Relaxed point defects in Ag3AsS4 (Pmn21)

Each is one defect in a periodic cell, named by the atoms that it adds and removes. Nearby atoms may have rearranged, and its site needn't be the most stable one. Unless it was free, the lattice is the bulk crystal's, which may come from another functional.

One interstitial Ni atom (Ag18As6NiS24, charge +2, atomic moments summing to 1.8 μB), loosely relaxed in r2SCAN:
49
Lattice="0 6.9903 -6.613 7.8169 0 -6.613 -7.8169 -6.9903 -6.613" pbc="T T T"
As -0.023 -1.342 -16.751
Ag 1.943 1.792 -16.762
S -0.102 0.693 -15.886
Ag -2.391 -2.197 -13.701
Ag 1.91 -1.955 -13.619
Ag 5.746 4.694 -13.463
Ag 0.51 0.733 -13.42
As 3.921 1.244 -13.363
As -4.096 1.401 -13.352
Ag -0.253 -6.137 -13.332
S -2.159 -4.567 -12.742
S 2.17 2.429 -12.733
S -3.852 -0.57 -12.468
S -0.252 -1.348 -12.371
Ni 3.131 -3.098 -11.417
Ag -1.776 -4.734 -10.277
As -0.025 -1.275 -10.199
Ag 6.067 2.128 -10.199
Ag -1.523 2.178 -10.207
Ag 1.916 2.222 -10.232
Ag -3.965 -0.98 -9.894
Ag 3.885 6.109 -9.901
Ag 4.027 -1.071 -9.834
S 1.833 -2.481 -9.615
S 5.974 4.604 -9.514
S -6.026 -2.387 -9.428
S -1.787 -2.324 -9.405
S -1.682 4.6 -9.362
S 0.143 0.684 -9.258
S 1.889 4.627 -9.348
S 3.963 1.282 -8.999
S -3.851 -5.499 -8.895
S -3.756 1.372 -8.948
Ag 2.374 -2.149 -7.126
Ag -1.803 -2.073 -6.963
Ag 2.26 4.878 -6.866
As 3.902 1.289 -6.806
Ag 0.064 0.946 -6.613
S 2.107 2.387 -6.157
S -6.003 -4.591 -6.053
S -2.073 2.24 -6.073
S -3.874 -0.86 -5.91
S 3.993 -0.698 -5.897
S 0.206 -1.412 -5.678
S 0.049 5.573 -5.709
S -2.804 -4.121 -5.643
Ag 1.906 2.126 -3.69
As 0.112 -1.308 -3.478
S 0.086 0.72 -2.648

One interstitial Ni atom (Ag18As6NiS24, charge +4), loosely relaxed in r2SCAN:
49
Lattice="0 6.9903 -6.613 7.8169 0 -6.613 -7.8169 -6.9903 -6.613" pbc="T T T"
As -0.035 -1.299 -16.848
Ag 1.714 2.15 -16.717
S -1.815 -2.337 -16.087
S -0.052 0.675 -15.868
Ag -1.938 -2.149 -13.569
Ag 5.803 4.633 -13.525
As -3.767 1.298 -13.402
As 3.823 1.285 -13.388
Ag 0.101 -5.814 -13.259
Ag 0.115 0.796 -13.308
S -2.073 -4.571 -12.727
S -1.949 2.291 -12.695
S 2.03 2.364 -12.705
S -3.765 -0.74 -12.576
S 3.765 -0.956 -12.506
S 0.155 -1.473 -12.117
Ni 2.12 -2.458 -11.61
Ag -1.804 -4.793 -10.239
Ag -1.84 2.239 -10.188
Ag 1.832 2.178 -10.198
Ag 6.006 2.213 -10.138
Ag -3.942 -0.908 -10.019
Ag 3.824 6.058 -9.977
As -0.223 -1.188 -9.908
Ag 3.85 -1.017 -9.907
S -6.002 -2.433 -9.765
S 1.708 -2.342 -9.435
S 1.811 4.612 -9.383
S -1.814 4.659 -9.407
S -1.941 -2.35 -9.292
S -0.053 0.818 -9.154
S -3.882 -5.583 -8.978
S 3.918 1.3 -9.007
S -3.932 1.382 -8.96
Ag -5.457 -2.146 -7.502
Ag 2.136 4.908 -6.892
Ag 2.177 -2.145 -6.756
As 3.951 1.305 -6.809
Ag -2.046 -2.243 -6.748
Ag 0.066 1.119 -6.541
S 2.176 2.418 -6.122
S 4.052 -0.728 -5.954
S -2.16 2.24 -6.025
S -5.613 -4.463 -5.949
S -0.032 5.767 -5.808
S 0.011 -1.276 -5.68
Ag 1.823 1.987 -3.7
As 0.031 -1.294 -3.462
S -0.001 0.744 -2.603

One interstitial Ni atom (Ag18As6NiS24), loosely relaxed in r2SCAN:
49
Lattice="0 6.9903 -6.613 7.8169 0 -6.613 -7.8169 -6.9903 -6.613" pbc="T T T"
As 0.001 -1.358 -16.784
Ag 1.659 2.182 -16.816
S -0.009 0.604 -15.802
Ag -2.22 -2.15 -13.769
Ag 2.139 -1.939 -13.715
Ag 5.68 4.809 -13.54
As -3.901 1.294 -13.392
As 3.907 1.293 -13.398
Ag 0.097 -5.992 -13.163
Ag 0.074 0.945 -13.246
S -1.925 -4.473 -12.683
S -2.029 2.258 -12.679
S 2.102 2.353 -12.682
Ni 0.029 -3.466 -12.599
S -3.847 -0.762 -12.565
S 3.91 -0.711 -12.511
S -0.068 -1.405 -12.211
Ag -1.585 -4.746 -10.218
Ag -1.853 2.131 -10.188
Ag 1.826 2.085 -10.207
Ag 6.08 2.102 -10.207
Ag -3.934 -1.014 -9.956
As -0.034 -1.289 -9.933
Ag 3.848 -1.051 -9.887
Ag 3.798 6.03 -9.932
S 5.977 4.589 -9.587
S -6.032 -2.46 -9.502
S -1.821 4.608 -9.404
S 1.782 4.56 -9.408
S 1.765 -2.375 -9.271
S -1.841 -2.345 -9.274
S -0.035 0.745 -9.154
S -3.746 -5.627 -8.989
S 3.928 1.333 -8.996
S -3.978 1.356 -8.98
Ag 2.141 4.798 -6.934
Ag -2.144 -2.297 -6.774
Ag 2.081 -2.163 -6.786
As 3.933 1.316 -6.793
Ag -0.014 1.041 -6.526
S -2.131 2.378 -6.093
S 2.101 2.359 -6.094
S -5.825 -4.371 -6.029
S 3.937 -0.702 -5.915
S 0.012 5.638 -5.752
S -0.04 -1.336 -5.645
Ag 1.944 1.981 -3.621
As -0.009 -1.326 -3.456
S 0.03 0.682 -2.583

One interstitial Ni atom (Ag18As6NiS24, charge -2, atomic moments summing to 1.7 μB), relaxed in r2SCAN:
49
Lattice="0 6.9903 -6.613 7.8169 0 -6.613 -7.8169 -6.9903 -6.613" pbc="T T T"
Ag 1.856 2.243 -16.958
As -0.027 -1.218 -16.711
S -1.753 -2.381 -15.97
S -0.047 0.859 -15.971
Ag 5.453 4.84 -13.685
As -3.963 1.192 -13.551
As 4.038 1.069 -13.544
Ag -2.027 -2.227 -13.446
Ag 2.123 -1.98 -13.437
Ag 0.216 0.696 -13.358
Ag -0.029 -6.065 -13.225
S -2.034 2.136 -13.07
S -4 -0.823 -12.707
S 2.191 2.147 -12.746
S -2.08 -4.646 -12.578
S -0.015 -1.493 -12.153
Ag -1.562 1.796 -10.706
Ag 6.185 2.149 -10.374
Ag 1.695 1.948 -10.292
Ag -4.072 -0.465 -10.201
Ag 3.694 -0.203 -10.108
Ag 3.965 5.787 -10.131
Ag -6.102 -4.6 -10.028
Ag -1.983 -4.59 -9.987
As -0.099 -1.602 -9.877
S 1.844 4.541 -9.532
S -2.35 -2.19 -9.424
S 2.325 -2.345 -9.267
S -5.97 -2.115 -9.333
S -1.501 4.263 -9.341
S -0.045 0.576 -9.196
S -4.052 -5.843 -9.113
S -3.703 1.779 -9.148
S 3.955 1.832 -8.878
Ag -1.952 -2.115 -7.023
Ag 1.875 4.805 -7.039
Ag 1.938 -2.459 -6.844
Ag -0.027 1.245 -6.719
As 3.897 1.413 -6.707
S -5.753 -4.684 -6.27
S -2.174 2.459 -6.155
S 3.804 -0.662 -6.043
S 2.103 2.466 -5.95
S 0.076 -1.192 -5.762
S -0.156 5.565 -5.675
S -3.713 -1.706 -5.331
Ni -3.584 -3.079 -3.553
As 0.039 -1.347 -3.578
S -0.055 0.64 -2.6

One interstitial Ni atom (Ag18As6NiS24, charge -1, atomic moments summing to 0.9 μB), loosely relaxed in r2SCAN:
49
Lattice="0 6.9903 -6.613 7.8169 0 -6.613 -7.8169 -6.9903 -6.613" pbc="T T T"
Ag 1.777 1.922 -17.209
As 0.007 -1.278 -16.742
S -1.693 -2.463 -16.012
S -0.058 0.766 -15.959
Ag 2.227 -1.905 -13.61
As 3.97 1.026 -13.556
As -3.9 1.207 -13.589
Ag 5.552 4.703 -13.615
Ag -2.136 -2.192 -13.544
Ag 0.225 0.736 -13.391
Ag 0.009 -5.958 -13.144
S -2.004 2.169 -13.05
S -3.988 -0.78 -12.663
S 2.198 2.187 -12.739
S -2.078 -4.581 -12.571
S -0.005 -1.517 -12.253
Ag -1.79 1.931 -10.601
Ag 6.248 2.071 -10.37
Ag 1.833 2.06 -10.269
Ag -6.032 -4.684 -10.064
Ni 3.98 -2.867 -10.144
As -0.053 -1.355 -10.061
Ag -3.91 -0.382 -10.137
Ag 3.96 5.696 -10.056
Ag -1.949 -4.582 -10.032
Ag 3.393 -0.358 -9.749
S -5.901 -2.165 -9.436
S -2.009 -2.148 -9.355
S -1.692 4.388 -9.41
S 1.822 4.519 -9.438
S 1.749 -2.531 -9.33
S -0.04 0.708 -9.286
S -3.948 -5.875 -9.152
S -3.906 2.008 -9.185
S 4.035 1.765 -8.849
Ag -2.029 -2.133 -6.853
Ag 1.921 4.745 -6.944
Ag 2.234 -2.38 -6.849
As 3.922 1.402 -6.684
Ag -0.061 1.026 -6.647
S -5.678 -4.608 -6.396
S -2.165 2.324 -6.144
S 3.94 -0.681 -5.991
S 2.067 2.373 -5.984
S 0.132 -1.347 -5.723
S -0.114 5.624 -5.702
S -3.841 -1.431 -5.322
As 0.027 -1.363 -3.534
S 0.012 0.623 -2.567

One interstitial Ni atom (Ag18As6NiS24, charge +1, atomic moments summing to 0.9 μB), loosely relaxed in r2SCAN:
49
Lattice="0 6.9903 -6.613 7.8169 0 -6.613 -7.8169 -6.9903 -6.613" pbc="T T T"
As -0.045 -1.374 -16.746
Ag 1.863 1.593 -16.695
S -0.229 0.64 -15.855
Ag -2.413 -2.162 -13.74
Ag 5.754 4.856 -13.567
Ag 1.94 -2.062 -13.53
Ag -0.265 -6.218 -13.356
Ag 0.631 0.698 -13.42
As 4.008 1.319 -13.41
As -4.112 1.417 -13.376
S -2.132 -4.57 -12.811
S 2.22 2.47 -12.766
S 3.886 -0.706 -12.565
S -3.826 -0.546 -12.459
S -0.262 -1.346 -12.383
Ni 3.03 -3.334 -11.283
Ag -1.773 -4.686 -10.342
Ag 6.07 2.065 -10.258
Ag -1.488 2.176 -10.326
Ag 1.929 2.203 -10.278
As -0.029 -1.282 -10.215
Ag 3.942 -1.159 -9.886
Ag -3.997 -0.918 -9.852
Ag 3.897 6.082 -9.857
S 1.794 -2.56 -9.622
S 5.96 4.542 -9.537
S -6.035 -2.374 -9.39
S -1.811 -2.297 -9.406
S -1.674 4.619 -9.436
S 1.876 4.616 -9.385
S 0.136 0.695 -9.288
S 3.961 1.227 -9.039
S -3.731 1.472 -8.996
S -3.838 -5.513 -8.929
Ag 2.404 -2.135 -7.171
Ag -1.91 -1.986 -6.951
Ag 2.341 4.898 -6.913
As 3.911 1.296 -6.848
Ag 0.022 0.968 -6.652
S 2.121 2.398 -6.2
S -6.029 -4.642 -6.069
S -2.022 2.385 -6.118
S 3.982 -0.67 -5.895
S 0.198 -1.39 -5.726
S 0.099 5.524 -5.699
S -2.893 -4.065 -5.644
Ag 1.934 2.174 -3.719
As 0.116 -1.293 -3.532
S 0.116 0.726 -2.68
